Crystal record: NaCdI3 (R-3)

NaCdI3 was modelled from NaCdBr3 (R-3; itself a constructed crystal) by replacing Br by I.

VASP relaxed the cell in PBEsol, with PBE PAW potentials (Na_pv, Cd, I), a 450 eV cutoff, Gaussian smearing of 0.02 eV. That geometry also served for the hybrid HSE06 (VASP). A copy was also relaxed with the machine-learned potential MACE-MPA-0.

Computing times, on virtual CPUs of a shared Intel Xeon server
Method | k-points | One run
PBEsol (VASP) | 5×5×5 | not given
r2SCAN (GPAW) | 5×5×5 | 8.2 min on 8 CPUs
HLE17 (VASP) | 5×5×5 | not given
DD-PBE0 (VASP) | 3×3×3 | not given
HSE06 (VASP) | 3×3×3 | not given
MACE-MPA-0 | n/a | under 1 s on 1 CPU
One run is the wall time to compute the 10-atom cell from scratch, at fixed geometry with those k-points, plus any analysis of its bands, orbitals and charges, which differs between methods. One run of DD-PBE0 (VASP) leaves out the run for its permittivity. Semilocal runs correct the energies, forces and stresses of HSE06 (VASP) for a coarse k-mesh, and a single run's time leaves them out.

Spin-orbit coupling is left out of the properties listed below, though the crystal holds I. The formation energy's elemental references include the I2 molecule. The HSE06 k-mesh is coarse, which can put its gap about 0.05 eV off.

The crystal is trigonal (R-3). Its primitive cell in POSCAR format:
NaCdI3
1.0
3.8086 2.1989 7.089
-3.8086 2.1989 7.089
0 -4.3978 7.089
Na I Cd
2 6 2
Direct
0.8498 0.8498 0.8498
0.1502 0.1502 0.1502
0.444 0.724 0.0713
0.556 0.2759 0.9287
0.724 0.0713 0.444
0.2759 0.9287 0.556
0.0713 0.444 0.724
0.9287 0.556 0.2759
0.6618 0.6618 0.6618
0.3382 0.3382 0.3382

Band gap (eV): PBEsol gives 2.30, HSE06 gives 3.43
Formation energy (eV/atom): PBEsol gives −0.989, MACE-MPA-0 gives −0.978
Volume per atom (Å³): PBEsol gives 35.62, MACE-MPA-0 gives 37.87
Mean static permittivity: PBEsol gives 9.9
Bulk modulus (GPa): PBEsol gives 19, MACE-MPA-0 gives 17
Harmonic-mean electron mass (m_e): PBEsol gives 0.250, HSE06 gives 0.277

In PBEsol the gap is indirect; the valence edge is mainly I p; the conduction edge is mainly Cd s and I s. HLE17 in the program VASP disagrees on the harmonic-mean electron mass, giving 0.432 m_e.

At 0 K, PBEsol finds no imaginary vibration at the zone centre.